Relaxed structures: amorphous Ti50Nb40Ta10 oxide

A learned potential made each cell by melting and quenching, and DFT then relaxed it at 0 K.

A cell of the glass, with its volume free (Nb13O72Ta3Ti16), relaxed in r2SCAN+rVV10:
104
Lattice="11.2169 0 0 0 11.2169 0 0 0 11.2169" pbc="T T T"
O 1.732 10.932 0
O 4.39 0.328 0.393
Nb 4.411 7.128 0.559
O 8.302 0.986 0.707
O 9.786 2.97 0.69
O 3.627 9.091 0.7
Ta 5.082 2.118 0.779
O 3.688 3.233 0.833
O 8.191 6.042 0.817
O 1.109 4.358 0.933
O 11.016 6.864 0.901
O 6.518 3.63 1.016
Ti 1.398 6.049 1.085
Ta 8.177 10.258 1.123
Ti 1.745 2.645 1.329
O 8.926 8.449 1.499
Nb 2.707 10.656 1.488
O 5.719 7.77 1.724
O 3.298 6.249 1.888
O 0.317 1.682 2.016
Ti 9.63 1.721 2.097
O 9.824 10.923 2.08
O 2.893 1.213 2.316
O 5.794 1.799 2.612
O 7.003 10.296 2.556
Ti 8.499 6.878 2.733
O 1.411 10.112 2.702
O 8.406 2.929 2.887
Ti 6.823 3.613 2.912
O 1.195 5.968 2.975
O 4.526 10.088 2.991
O 2.302 3.456 3.119
O 7.24 5.483 3.252
Ti 3.169 5.05 3.35
Ti 5.813 8.668 3.387
O 4.887 4.551 3.504
Ti 11.213 11.065 3.484
O 7.588 8.011 3.738
Ti 5.524 0.229 3.786
O 9.898 6.444 3.788
O 9.956 1.294 4.009
Ti 2.727 1.969 4.317
O 5.054 7.204 4.308
Nb 0.386 6.021 4.642
O 10.657 9.885 4.606
O 4.26 0.992 4.738
O 1.099 1.161 4.681
O 10.958 4.058 4.726
O 7.178 0.845 4.896
O 6.802 3.726 4.938
Nb 6.015 5.729 4.935
O 2.544 5.678 4.96
O 6.075 9.801 4.973
O 0.661 7.718 5.239
Nb 10.779 2.411 5.467
O 2.863 3.163 5.625
Ti 7.548 10.473 5.841
Ti 7.309 2.374 5.975
O 4.831 5.008 6.204
O 7.16 6.513 6.238
Ti 10.848 8.955 6.247
O 9.057 2.385 6.344
O 9.188 10.04 6.621
Nb 2.989 4.837 6.743
O 0.869 5.398 6.685
O 9.98 7.489 7.046
O 0.458 2.477 7.058
O 0.857 9.657 7.319
O 6.219 2.381 7.414
O 7.033 11.017 7.413
O 9.249 5.213 7.667
O 3.314 6.393 7.819
Nb 8.143 6.818 7.847
O 2.647 3.673 8.217
Ta 10.979 5.871 8.196
O 7.858 8.621 8.294
Ti 8.661 10.318 8.611
O 1.663 0.788 8.699
Ti 6.218 1.161 8.742
O 0.986 7.277 8.724
O 10.378 10.72 8.865
O 4.935 11.057 8.945
Nb 1.157 2.692 8.967
Ti 2.708 7.48 9.141
O 2.766 9.352 9.207
Nb 1.066 10.342 9.15
O 0.342 4.505 9.298
O 7.082 6.124 9.263
O 7.98 0.789 9.367
O 10.469 2.115 9.377
O 9.677 6.897 9.557
O 8.032 3.752 9.881
O 4.768 7.982 10.001
O 5.761 2.139 10.207
Nb 8.993 2.249 10.397
Nb 4.806 9.91 10.407
O 0.227 9.044 10.54
O 8.847 9.613 10.524
O 1.659 2.372 10.717
O 2.553 6.721 10.842
Nb 7.13 5.123 10.895
Nb 10.031 8.035 11.001
O 6.467 9.996 11.142
O 5.303 5.615 11.161

A cell of the glass, with its volume free (Nb13O72Ta3Ti16), relaxed in r2SCAN+rVV10:
104
Lattice="10.9373 0 0 0 10.9373 0 0 0 10.9373" pbc="T T T"
Nb 6.644 9.467 0.155
O 7.886 10.811 0.169
Ti 9.914 5.815 0.47
Nb 5.009 5.967 0.515
O 1.182 2.219 0.765
O 4.078 2.841 0.947
O 0.284 9.071 1.042
O 8.262 8.552 1.227
Ti 8.084 1.37 1.343
O 9.615 2.234 1.619
O 8.472 5.348 1.717
O 3.618 6.408 1.678
O 10.854 6.6 1.922
O 6.003 9.522 1.979
O 6.608 2.281 2.082
O 5.844 5.462 2.223
O 2.791 9.312 2.32
O 4.311 0.579 2.535
Nb 0.401 2.252 2.522
Nb 4.853 2.3 2.635
O 8.3 0.122 2.711
O 0.59 0.311 2.657
O 0.536 4.174 2.714
Ti 0.979 9.559 2.697
Nb 8.203 9.205 2.9
Ti 4.354 9.682 3.064
O 3.875 3.978 3.388
Ta 7.604 5.512 3.365
Nb 0.434 5.859 3.547
Nb 4.174 6.043 3.53
O 7.42 7.459 3.495
O 10.016 8.876 3.576
O 2.185 6.548 3.706
O 1.952 2.224 3.837
O 4.783 7.877 3.807
O 9.451 5.866 4.143
O 10.094 2.292 4.203
O 7.828 3.871 4.327
O 5.206 2.045 4.57
O 5.844 5.798 4.596
O 1.32 9.356 4.562
O 6.956 9.619 4.617
Ti 2.705 3.466 4.87
O 3.919 10.063 4.858
Ti 6.365 7.782 5.177
O 1.254 4.547 5.259
O 3.537 5.383 5.41
O 0.247 6.947 5.429
Ti 10.524 9.082 5.425
Nb 8.977 2.859 5.492
O 9.331 10.452 5.66
O 7.546 1.615 5.821
O 7.695 6.653 5.835
Ti 9.427 6.346 6.12
Ta 2.581 9.613 6.107
Nb 5.283 2.227 6.406
O 3.442 2.65 6.411
O 9.752 4.458 6.362
Ti 1.898 6.012 6.385
Nb 7.374 10.607 6.353
O 5.895 3.98 6.539
O 5.06 7.327 6.51
O 2.464 7.847 6.567
O 0.699 10.118 6.701
O 10.203 1.802 6.841
O 9.583 8.199 6.81
Ti 4.89 5.513 6.893
O 6.814 8.847 6.918
O 5.749 0.447 7.049
O 3.123 10.695 7.546
Nb 10.282 0.212 7.676
O 3.173 5.559 7.753
O 8.241 3.382 7.937
O 0.706 5.492 7.863
O 8.424 10.817 7.979
O 9.062 6.212 8.069
Ti 5.831 7.845 8.281
Ti 9.853 4.394 8.37
O 5.798 5.989 8.468
Ti 9.1 7.923 8.731
O 4.437 8.765 8.738
O 5.443 2.765 8.752
O 10.47 9.24 8.934
O 10.782 3.103 9.149
O 0.408 0.633 9.172
O 2.319 3.522 9.243
Ti 3.728 10.501 9.298
Ti 1.835 5.441 9.399
O 7.434 8.461 9.353
Nb 7.279 3.593 9.553
O 3.215 1.405 9.782
Ti 1.224 2.107 9.901
O 1.8 7.249 9.86
Ta 4.089 3.181 10.042
O 8.774 4.735 10.058
O 2.3 9.86 10.191
O 3.608 5.156 10.314
O 9.92 7.3 10.32
Nb 0.804 8.744 10.263
O 5.286 10.531 10.365
O 7.755 2.207 10.521
O 0.477 5.103 10.626
O 5.869 4.32 10.716
O 5.688 7.558 10.908

A cell of the glass, with its volume free (Nb12O70Ta4Ti15), relaxed in r2SCAN+rVV10:
101
Lattice="10.8884 0 0 0 10.8884 0 0 0 10.8884" pbc="T T T"
O 3.623 0.652 0
O 8.334 5.915 0.081
O 2.039 3.773 0.201
O 5.494 9.671 0.158
O 0.11 8.493 0.295
O 6.577 3.811 0.442
Nb 3.223 5.312 0.513
O 6.37 1.072 0.653
O 10.69 4.825 0.921
O 0.026 2.225 1.34
Nb 9.537 9.255 1.254
O 4.65 5.91 1.448
O 7.714 9.009 1.361
O 9.779 0.26 1.631
Ta 8.887 5.423 1.74
Ti 3.215 0.637 1.814
Nb 6.911 2.436 1.813
Ti 1.34 3.423 2.035
O 8.64 3.498 2.097
O 9.563 7.294 2.051
Nb 6.023 9.562 2.141
O 2.749 2.28 2.43
O 2.289 5.028 2.369
O 1.945 10.42 2.459
O 4.72 0.001 2.561
O 7.194 5.711 2.691
O 5.216 8.048 2.688
O 7.952 1.276 2.874
Ti 9.73 1.856 2.945
O 5.524 2.798 2.953
O 10.465 9.226 3.042
Ti 5.57 6.232 3.18
O 0.171 3.346 3.523
O 9.862 5.545 3.627
O 1.325 6.914 3.579
Ta 10.432 7.442 3.839
O 7.007 9.782 3.838
O 4.32 4.983 3.866
Ti 0.92 10.295 3.955
O 10.781 0.797 4.061
Ti 4.41 3.05 4.452
Nb 2.537 5.659 4.456
O 9.042 2.606 4.715
O 8.799 7.619 4.827
O 2.592 3.547 4.851
Ti 10.155 4.226 4.932
O 5.943 6.678 4.981
O 4.187 1.371 5.118
O 3.434 7.162 5.063
O 0.426 8.685 5.32
O 2.105 10.564 5.364
O 0.83 5.17 5.498
O 5.739 3.512 5.642
O 8.278 4.749 5.554
Ti 7.035 10.099 5.597
O 7.043 1.051 5.7
Ta 7.495 2.879 5.847
Ti 7.714 6.696 5.866
O 5.143 10.008 5.905
Ti 4.877 8.011 6.161
Ta 3.54 0.266 6.529
O 6.733 8.279 6.531
O 10.868 3.067 6.647
O 3.24 5.045 6.624
O 8.674 9.955 6.637
Ti 1.891 3.565 6.667
Nb 1.392 9.026 6.94
O 3.294 9.047 6.879
O 2.766 2.098 7.1
O 8.829 6.534 7.266
O 8.061 2.766 7.639
O 4.597 7.045 7.705
O 1.76 7.291 7.83
O 1.765 10.774 7.763
Ti 9.92 2.572 8.135
Nb 3.182 5.947 8.251
O 10.843 8.989 8.341
O 1.617 4.561 8.411
O 4.233 0.132 8.457
O 9.828 0.788 8.525
Nb 8.812 9.792 8.474
O 7.051 5.124 8.79
O 7.064 10.592 8.844
O 9.517 4.337 9.032
Ti 8.588 6.241 9.027
O 5.862 2.222 9.222
O 8.35 8.129 9.178
O 10.561 6.415 9.466
O 0.221 2.672 9.604
Nb 7.187 3.431 9.605
Ti 2.487 10.722 9.555
O 4.09 5.056 9.689
Ti 0.851 7.905 9.693
O 2.434 8.991 9.794
Nb 5.613 0.261 9.891
Nb 0.381 4.64 9.974
O 0.993 0.33 10.447
O 8.6 2.248 10.376
O 2.007 6.391 10.394
O 9.291 10.254 10.424
Nb 10.195 1.127 10.705

A cell of the glass, with its volume free (Nb13O72Ta3Ti16), relaxed in r2SCAN+rVV10:
104
Lattice="10.7661 0 0 0 10.7661 0 0 0 10.7661" pbc="T T T"
Nb 10.222 7.03 0.034
O 6.001 7.632 0.028
O 5.669 10.269 0.024
O 0.194 10.049 0.386
O 6.643 1.776 0.471
Ti 1.865 9.445 0.547
O 10.439 3.079 0.628
Nb 8.446 2.582 0.702
O 3.038 0.104 1.065
Ti 4.693 0.706 1.165
O 3.289 3.752 1.237
O 9.121 5.847 1.213
O 3.78 6.552 1.214
O 9.031 0.838 1.422
O 7.774 9.269 1.416
Ta 1.348 3.739 1.472
O 0.953 5.654 1.473
O 10.225 7.951 1.853
Ti 9.824 10.047 1.865
O 2.173 8.431 2.027
O 8.141 3.403 2.337
O 4.649 2.022 2.562
O 5.432 10.439 2.624
O 1.365 2.218 2.659
Ti 2.477 6.799 2.678
Nb 9.944 6.226 2.842
O 0.461 10.466 2.917
Ti 3.968 3.716 3.048
Nb 6.915 9.245 3.128
O 2.207 4.461 3.347
O 4.992 5.116 3.276
O 10.251 4.285 3.452
O 6.217 7.613 3.501
O 0.849 6.596 3.813
O 8.745 9.569 3.807
Ti 1.394 0.86 3.942
O 9.217 1.392 4.133
O 3.134 0.416 4.167
Nb 8.07 3.168 4.224
O 8.81 6.767 4.182
Nb 4.996 0.924 4.34
O 6.59 2.142 4.254
O 3.109 7.09 4.332
O 7.156 4.749 4.694
Ti 5.9 6.048 4.671
Nb 0.839 4.031 4.817
O 6.453 10.292 4.768
O 4.105 3.009 4.942
O 1.123 2.317 5.306
Nb 9.243 0.079 5.367
O 0.409 10.581 5.421
Nb 1.593 6.905 5.723
O 10.7 7.941 5.736
O 9.126 3.188 5.843
O 2.35 4.944 5.849
O 10.709 5.287 5.961
O 6.936 7.007 6.035
Nb 8.855 7.551 6.027
O 5.105 0.899 6.178
O 4.812 5.734 6.184
O 5.133 8.826 6.364
O 8.25 9.328 6.414
O 7.782 0.993 6.464
Ti 3.839 3.953 6.52
O 2.549 8.174 6.657
Nb 6.266 10.154 6.879
O 2.726 0.146 7.167
O 10.006 0.886 7.215
Ti 0.899 10.732 7.325
Ti 5.48 7.222 7.439
Ta 8.733 2.368 7.585
O 9.149 6.752 7.626
O 1.161 6.445 7.763
O 2.839 3.084 7.86
Ti 10.255 5.253 7.901
O 10.687 3.341 8.007
O 8.389 4.345 7.951
O 5.015 3.91 8.07
O 0.655 9.181 8.096
O 6.546 8.599 8.339
O 5.106 0.077 8.362
O 6.925 2.394 8.431
Ti 2.039 7.932 8.48
O 6.272 6.102 8.7
O 4.037 7.404 8.704
Ti 3.268 0.366 8.835
O 1.315 0.967 9.034
Ti 6.789 4.353 8.954
O 7.587 10.636 9.143
O 9.224 1.947 9.536
Ti 0.28 2.396 9.541
Ti 6.271 1.033 9.573
Ta 3.633 3.62 9.578
O 3.025 5.386 9.64
O 2.839 9.532 9.6
O 10.406 5.518 9.679
O 4.255 1.722 10.065
O 8.879 8.092 10.079
Nb 7.126 8.992 10.209
O 1.769 3.225 10.327
O 1.213 7.725 10.305
Nb 4.612 6.33 10.38
O 7.787 4.049 10.456
O 5.263 4.51 10.454

A cell of the glass, with its volume free (Nb13O72Ta3Ti16), relaxed in r2SCAN+rVV10:
104
Lattice="10.9574 0 0 0 10.9574 0 0 0 10.9574" pbc="T T T"
O 4.91 7.883 0.048
O 0.676 10.928 0.02
O 0.435 4.695 0.232
O 7.069 6.345 0.331
O 10.093 2.195 0.436
O 2.066 8.029 0.466
O 3.435 10.423 0.579
O 7.375 0.902 0.892
O 2.54 2.002 0.911
Ti 0.358 8.35 1.028
Ti 0.784 1.523 1.099
Ti 6.07 7.54 1.435
O 7.044 9.063 1.402
Ti 7.575 4.843 1.474
O 9.328 4.72 1.648
O 4.544 3.954 1.677
O 10.956 6.797 1.711
O 5.143 0.431 2.154
Nb 0.39 4.972 2.239
Ti 3.37 0.764 2.326
O 7.15 3.25 2.293
Ta 6.917 10.699 2.367
O 2.221 4.986 2.53
O 0.366 2.979 2.566
O 4.756 8.195 2.613
O 0.065 9.299 2.623
O 8.877 10.834 2.634
O 1.187 0.659 2.708
O 6.591 6.083 2.718
O 3.456 2.243 3.421
Ta 3.718 4.131 3.508
O 3.124 10.291 3.547
O 9.1 7.661 3.664
Nb 9.296 9.496 3.943
Ti 10.882 1.831 4.003
Nb 7.277 2.67 4.038
O 10.625 5.279 3.991
O 2.148 8.152 3.954
O 7.241 9.522 3.984
Ti 1.369 9.792 3.957
O 6.668 0.917 4.115
O 9.112 2.319 4.101
O 5.55 4.08 4.103
O 3.857 6.158 4.305
Nb 4.046 8.392 4.283
O 10.746 10.93 4.624
Nb 6.341 5.878 4.783
O 5.856 7.607 4.912
O 2.82 4.091 5.246
O 8.142 5.925 5.172
Nb 10.06 6.687 5.15
O 10.711 8.575 5.196
O 4.888 9.887 5.284
O 0.567 2.342 5.552
O 7.252 3.541 5.69
O 1.125 6.428 5.719
O 8.762 10.134 5.815
Ta 6.715 10.316 5.775
Nb 2.776 5.799 6.036
O 1.677 10 6.074
O 3.424 7.867 6.296
O 5.216 5.503 6.371
Ti 10.706 10.187 6.527
O 6.833 0.963 6.727
O 9.755 6.684 7.018
O 6.655 9.037 7.167
O 9.311 2.562 7.323
O 0.929 4.39 7.262
Nb 3.098 9.476 7.342
O 4.036 0.127 7.4
Ti 0.411 2.621 7.403
Nb 7.525 2.74 7.419
O 5.038 3.074 7.547
O 0.101 0.491 7.819
O 10.485 9.004 7.891
O 2.166 2.243 8.039
O 3.164 5.393 7.971
Ti 3.888 1.795 8.141
O 7.193 4.504 8.121
Ti 5.053 4.93 8.065
Ti 9.915 7.291 8.744
O 4.325 8.719 8.7
O 5.893 6.532 8.772
Ti 6.298 8.351 8.774
O 2.021 9.562 8.946
O 0.802 6.621 9.045
Nb 1.269 4.873 9.117
O 8.062 7.645 9.116
O 7.136 1.959 9.17
O 10.921 3.355 9.204
Ti 0.002 10.257 9.434
O 9.412 5.609 9.53
Ti 7.534 5.689 9.561
O 9.218 10.871 9.627
O 6.395 9.982 9.743
O 4.341 1.753 9.903
O 5.292 4.352 9.961
Nb 7.528 0.429 10.082
O 2.689 4.357 10.281
O 10.455 8.574 10.358
Nb 3.394 8.973 10.53
Ti 9.782 3.82 10.727
O 7.866 4.064 10.709
Nb 4.084 3.37 10.932

A cell of the glass, with its volume free (Nb13O72Ta3Ti16), relaxed in r2SCAN+rVV10:
104
Lattice="10.9525 0 0 0 10.9525 0 0 0 10.9525" pbc="T T T"
O 10.198 9.545 0.284
O 0.29 1.613 0.41
Nb 7.141 1.649 0.371
Ta 0.821 8.375 0.527
O 2.787 7.679 0.588
O 7.964 8.316 0.63
O 7.577 10.686 0.943
O 7.111 3.398 1.047
O 1.595 10.371 1.014
O 10.401 4.264 1.397
O 7.257 6.219 1.42
Ti 5.858 4.656 1.543
O 4.367 6.1 1.482
O 8.911 1.683 1.687
O 4.597 3.213 1.726
O 10.365 7.129 1.831
Ti 10.517 2.37 1.895
O 5.298 9.16 2.195
O 6.365 1.213 2.336
Nb 8.544 7.579 2.328
O 1.52 8.421 2.44
Nb 2.92 6.95 2.465
O 8.86 9.358 2.749
Ti 10.697 5.307 2.751
O 1.623 5.648 2.764
O 3.305 0.471 2.914
O 0.63 1.151 2.942
Nb 7.916 0.135 3.008
Nb 1.587 10.537 2.955
Nb 4.551 1.946 3.077
O 6.156 4.767 3.287
O 8.987 5.875 3.479
O 10.451 3.504 3.712
O 7.119 7.526 3.744
Nb 5.531 8.741 3.841
O 3.938 7.507 3.907
O 3.262 2.965 3.994
O 10.882 9.9 4.136
O 7 10.157 4.23
O 8.866 1.271 4.251
Nb 7.333 5.55 4.55
O 2.216 9.492 4.628
O 5.685 1.971 4.668
O 4.735 10.147 4.904
O 7.824 3.769 5.049
O 0.206 7.002 4.997
Nb 9.516 2.767 5.246
O 5.656 6.034 5.382
Nb 0.254 8.847 5.59
O 2.013 4.824 5.725
Ti 2.914 3.154 5.778
Ti 3.258 10.367 5.807
O 2.669 1.167 5.906
O 10.268 4.459 6.128
O 10.849 1.771 6.201
O 8.023 6.435 6.185
Ti 6.156 2.575 6.297
O 4.505 3.54 6.284
Nb 0.614 5.726 6.48
O 9.613 8.756 6.587
O 8.193 2.094 6.92
O 1.202 10.148 6.886
Ti 6.121 6.24 7.1
O 1.34 7.654 7.12
O 3.734 9.211 7.185
Ti 1.159 1.108 7.306
O 6.602 4.209 7.315
O 6.285 8.118 7.303
O 5.372 1.388 7.487
Ti 8.672 7.481 7.618
O 2.118 2.763 7.66
O 10.098 6.402 8.036
Ti 2.114 8.884 8.218
O 1.251 5.108 8.299
O 4.846 5.815 8.317
Ti 5.073 8.724 8.521
O 7.432 6.174 8.613
O 2.779 0.128 8.678
Ti 8.692 2.232 8.658
O 0.209 0.946 8.853
O 9.728 3.653 8.933
Ti 5.857 4.268 8.976
Nb 4.4 1.084 9.113
O 4.427 3.157 9.128
O 5.376 10.357 9.122
O 3.41 7.895 9.164
O 8.324 8.502 9.22
Nb 2.381 3.728 9.373
O 7.174 2.852 9.523
Ta 10.632 5.255 9.634
O 1.225 9.369 9.767
O 8.46 0.751 9.871
O 5.684 7.804 10.129
O 3.195 5.188 10.205
Ti 1.312 0.552 10.334
O 2.662 1.917 10.258
O 0.905 3.943 10.441
O 9.069 5.859 10.505
Ti 4.119 6.689 10.504
O 0.563 6.824 10.458
Ta 7.393 6.788 10.479
Ti 8.608 9.856 10.544
O 5.918 5.327 10.569
O 5.387 1.273 10.775
